Relaxed point defects in Cu2MoO4 (Fddd)

Each is one defect in a periodic cell, named by the atoms that it adds and removes. Nearby atoms may have rearranged, and its site needn't be the most stable one. Unless it was free, the lattice is the bulk crystal's, which may come from another functional.

V in place of one Mo atom (Cu20Mo9O40V, charge +1), relaxed in r2SCAN:
70
Lattice="0 0 9.9495 -8.9169 -4.63 4.9747 4.4584 -9.26 4.9747" pbc="T T T"
O -2.231 -2.289 2.218
Cu -1.051 -0.897 2.35
Cu 1.142 -3.679 2.518
O -0.101 -6.854 4.786
O -2.087 -4.858 4.808
Cu -3.412 -3.615 4.852
O -6.944 -4.371 5.028
Cu -5.579 -5.561 5.14
O 0.123 -2.392 5.142
Cu -1.052 -1.013 5.065
O 2.096 -4.403 5.151
Mo -3.335 -7.952 6.221
Mo 1.158 -3.343 6.223
O -2.255 -6.976 7.229
O -4.274 -8.947 7.365
Cu -1.12 -5.566 7.408
O 0.181 -4.287 7.384
O -0.159 -9.578 7.54
Cu 1.124 -8.292 7.494
O -4.631 -4.919 7.511
Cu -3.353 -3.633 7.511
O -6.615 -6.924 7.623
O 2.204 -6.843 7.622
O -2.194 -2.244 7.657
O -0.082 -0.349 7.65
Mo -1.111 -10.491 8.748
Mo -5.601 -5.897 8.65
Mo -1.142 -1.293 8.723
O -4.584 -6.853 9.74
O -6.589 -4.876 9.714
O -0.047 -11.429 9.811
O -2.027 -9.403 9.818
Cu 1.011 -3.671 9.815
O -0.185 -2.314 9.807
Cu -3.416 -8.236 9.853
Cu -5.494 -10.281 10.123
O 2.082 -9.036 10.132
Cu -1.055 -5.616 10.098
O -2.408 -4.396 10.149
O -4.361 -11.677 10.229
O 0.132 -6.994 10.154
O -4.375 -2.373 10.156
V -3.321 -12.616 11.189
Mo 1.14 -7.987 11.216
Mo -3.321 -3.314 11.222
O -2.231 -11.657 12.07
O -6.688 -6.968 12.181
O 2.204 -6.994 12.225
Cu -1.155 -10.228 12.299
O -4.192 -13.542 12.427
O 0.142 -8.939 12.353
Cu -5.557 -5.56 12.378
O -4.268 -4.264 12.414
O -4.621 -9.547 12.494
Cu -3.259 -8.341 12.508
O -0.174 -4.926 12.513
O -2.178 -6.892 12.655
Mo -5.616 -10.52 13.612
Mo -1.133 -5.89 13.669
Cu -3.574 -13.035 14.365
O -4.622 -11.545 14.648
O -6.523 -9.478 14.735
O 2.363 -9.505 14.774
Cu 1.039 -8.265 14.788
Cu -1.08 -10.235 15.006
O -2.409 -8.982 15.043
O -4.381 -6.943 15.16
Cu -5.585 -10.207 17.37
O -2.184 -11.537 17.77
Cu -3.139 -13.104 18.026

V in place of one Mo atom (Cu20Mo9O40V, atomic moments summing to 1 μB), loosely relaxed in r2SCAN:
70
Lattice="0 0 9.9495 -8.9169 -4.63 4.9747 4.4584 -9.26 4.9747" pbc="T T T"
O -2.232 -2.291 2.219
Cu -1.039 -0.914 2.376
Cu 1.155 -3.67 2.518
O -0.101 -6.847 4.786
O -2.084 -4.852 4.814
Cu -3.404 -3.608 4.88
O -6.938 -4.374 5.026
Cu -5.574 -5.569 5.117
O 2.095 -4.412 5.146
O 0.121 -2.396 5.146
Cu -1.057 -1.018 5.059
Mo -3.337 -7.959 6.219
Mo 1.159 -3.354 6.22
O -2.267 -6.98 7.236
O -4.282 -8.963 7.345
Cu -1.124 -5.575 7.409
O 0.179 -4.304 7.368
O -0.161 -9.566 7.547
Cu 1.124 -8.283 7.492
O -4.625 -4.905 7.545
Cu -3.364 -3.608 7.509
O -6.602 -6.917 7.637
O 2.216 -6.843 7.637
O -0.068 -0.341 7.642
O -2.187 -2.234 7.651
Mo -1.11 -10.495 8.739
Mo -5.597 -5.888 8.669
Mo -1.136 -1.28 8.714
O -6.589 -4.87 9.734
O -0.04 -11.424 9.801
O -2.033 -9.41 9.798
O -4.578 -6.848 9.753
O -0.179 -2.296 9.8
Cu -3.414 -8.238 9.868
Cu 1.013 -3.657 9.851
Cu -1.064 -5.62 10.05
Cu -5.501 -10.295 10.089
O 2.078 -9.04 10.131
O -2.405 -4.39 10.133
O -4.372 -11.689 10.237
O 0.118 -7.001 10.15
O -4.378 -2.378 10.159
V -3.323 -12.625 11.187
Mo 1.127 -7.995 11.211
Mo -3.316 -3.318 11.216
O -2.243 -11.666 12.07
O -6.689 -6.981 12.185
O 2.186 -7.003 12.226
Cu -1.166 -10.243 12.311
O 0.125 -8.952 12.335
O -4.183 -13.555 12.427
Cu -5.548 -5.578 12.377
O -4.264 -4.28 12.392
O -4.628 -9.525 12.526
Cu -3.291 -8.294 12.489
O -0.169 -4.908 12.53
O -2.179 -6.87 12.647
Mo -5.616 -10.512 13.63
Mo -1.133 -5.88 13.671
Cu -3.579 -13.036 14.374
O -4.61 -11.532 14.667
O -6.535 -9.476 14.745
O 2.361 -9.494 14.754
Cu 1.045 -8.25 14.815
Cu -1.08 -10.238 14.989
O -2.405 -8.982 15.045
O -4.384 -6.951 15.159
Cu -5.591 -10.223 17.377
O -2.171 -11.545 17.745
Cu -3.097 -13.127 18.007

V in place of one Mo atom (Cu48Mo23O96V, charge -1), relaxed in r2SCAN:
168
Lattice="0 -9.26 9.9495 -13.3753 4.63 0 0 -13.8899 -4.9747" pbc="T T T"
Cu -10.073 -10.361 -4.858
V -12.238 -8.087 -3.732
O -6.813 -11.75 -2.657
O -4.35 -9.106 -2.679
Cu -1.069 -14.96 -2.621
O -13.213 -9.024 -2.648
O -11.276 -7.154 -2.638
O -2.382 -7.096 -2.649
Cu -10.067 -5.831 -2.609
Cu -5.601 -10.409 -2.548
Cu -3.364 -12.75 -2.435
Cu -7.774 -8.109 -2.44
Cu -12.261 -3.49 -2.443
O -4.604 -14.067 -2.342
O -10.987 -11.453 -2.341
O -2.181 -11.386 -2.33
O -8.971 -9.461 -2.316
O -0.166 -9.394 -2.347
O -6.54 -6.787 -2.346
Mo -5.596 -15.06 -1.259
Mo -10.016 -10.432 -1.266
Mo -1.14 -10.417 -1.275
Mo -5.556 -5.79 -1.259
Mo -10.031 -1.184 -1.255
Cu -12.295 -8.134 -0.34
O -4.591 -16.042 -0.176
O -6.59 -14.063 -0.183
O -0.143 -11.429 -0.223
O -11.022 -9.422 -0.217
O -2.107 -9.427 -0.157
O -4.568 -6.784 -0.172
O -6.564 -4.803 -0.184
O -9.054 -2.192 -0.172
O -0.15 -2.206 -0.162
O -11.029 -0.186 -0.181
O -2.119 -0.177 -0.167
Cu -7.847 -12.769 -0.066
O -9.052 -11.419 -0.143
Cu -3.345 -8.111 -0.08
Cu -7.833 -3.52 -0.07
Cu -12.299 1.101 -0.068
Cu -0.996 -14.968 -0.005
Cu -10.064 -5.808 0.004
Cu -9.993 -15.047 0.085
Cu -5.521 -10.379 0.068
Cu -1.079 -5.728 0.072
Cu -5.62 -1.15 0.055
O -6.86 0.173 0.135
O -11.243 -13.743 0.17
O -2.302 -13.713 0.165
O -13.195 -11.713 0.15
O -4.33 -11.744 0.159
O -6.773 -9.074 0.165
O -8.784 -7.089 0.162
O -11.295 -4.481 0.168
O -2.357 -4.442 0.156
O -13.255 -2.452 0.17
O -4.364 -2.454 0.174
O -8.843 2.195 0.204
Mo -12.23 -12.727 1.239
Mo -3.327 -12.741 1.232
Mo -7.775 -8.072 1.235
Mo -12.276 -3.47 1.244
Mo -3.328 -3.424 1.239
Mo -7.835 1.172 1.239
O -6.782 -16.402 2.304
O -4.314 -13.762 2.3
O -13.246 -13.72 2.303
O -11.224 -11.734 2.315
O -2.362 -11.735 2.33
O -8.759 -9.074 2.323
O -6.768 -7.068 2.295
O -13.282 -4.457 2.321
O -11.275 -2.48 2.322
O -2.306 -2.4 2.259
O -8.813 0.161 2.32
Cu -5.526 -15.102 2.412
Cu -9.991 -10.403 2.392
Cu -1.145 -10.401 2.429
Cu -12.311 -8.088 2.403
Cu -5.531 -5.748 2.41
O -4.298 -4.416 2.354
Cu -10.067 -1.139 2.436
Cu -1.067 -19.713 2.474
Cu -3.322 -8.127 2.55
Cu -7.833 -3.49 2.545
Cu -12.239 1.134 2.544
Cu -3.331 -17.395 2.551
O -2.1 -16.077 2.636
O -0.14 -14.059 2.595
Cu -7.762 -12.784 2.557
O -6.554 -11.438 2.641
O -11.07 -6.782 2.623
O -6.591 -2.175 2.644
O -4.583 -18.695 2.657
O -11.041 -16.019 2.665
O -9.003 -14.098 2.653
O -4.572 -9.435 2.657
O -2.108 -6.789 2.663
O -9.072 -4.802 2.66
O -0.114 -4.803 2.662
Mo -5.575 -19.705 3.727
Mo -10.024 -15.055 3.748
Mo -1.115 -15.052 3.694
Mo -5.577 -10.434 3.726
Mo -10.08 -5.804 3.723
Mo -1.115 -5.794 3.744
O -4.568 -20.677 4.814
O -6.612 -18.74 4.793
O -9.04 -16.068 4.818
O -0.12 -16.036 4.783
O -2.125 -14.065 4.769
O -10.979 -14.001 4.805
O -4.6 -11.432 4.822
O -6.584 -9.434 4.79
O -9.08 -6.819 4.782
O -0.14 -6.792 4.839
O -11.065 -4.81 4.813
O -2.11 -4.778 4.804
Cu -7.895 -17.467 4.912
Cu -3.391 -12.779 4.898
Cu -12.284 -12.748 4.894
Cu -7.859 -8.153 4.898
Cu -3.361 -3.475 4.896
Cu -5.535 -15.082 5.019
Cu -9.989 -10.436 5.018
Cu -5.541 -5.803 5.036
Cu -12.31 -3.505 5.022
Cu -0.998 -19.672 5.086
O -11.306 -18.321 5.134
O -13.162 -16.366 5.132
O -4.308 -16.416 5.084
O -6.772 -13.764 5.144
O -8.749 -11.754 5.103
Cu -1.071 -10.416 5.058
O -11.24 -9.132 5.148
O -13.232 -7.127 5.119
O -4.304 -7.119 5.132
O -6.804 -4.51 5.138
O -8.778 -2.497 5.13
O -2.281 -18.387 5.183
O -2.332 -9.122 5.159
Mo -3.325 -17.386 6.205
Mo -7.794 -12.77 6.202
Mo -12.247 -8.126 6.206
Mo -3.33 -8.119 6.229
Mo -7.793 -3.501 6.212
O -8.821 -13.775 7.237
O -6.823 -11.773 7.307
O -13.255 -9.119 7.278
O -4.355 -9.118 7.278
O -11.268 -7.125 7.291
O -2.34 -7.122 7.312
O -8.796 -4.482 7.297
Cu -1.143 -15.039 7.401
Cu -5.602 -10.432 7.395
Cu -10.073 -5.768 7.444
Cu -3.308 -12.745 7.516
Cu -7.77 -8.148 7.522
O -4.56 -14.048 7.619
O -11.021 -11.437 7.611
O -2.095 -11.41 7.612
O -9.025 -9.449 7.624
O -0.114 -9.426 7.647
O -6.54 -6.825 7.609
Cu -12.296 -3.435 7.741
Mo -1.108 -10.428 8.717
Cu -3.303 -8.076 9.899
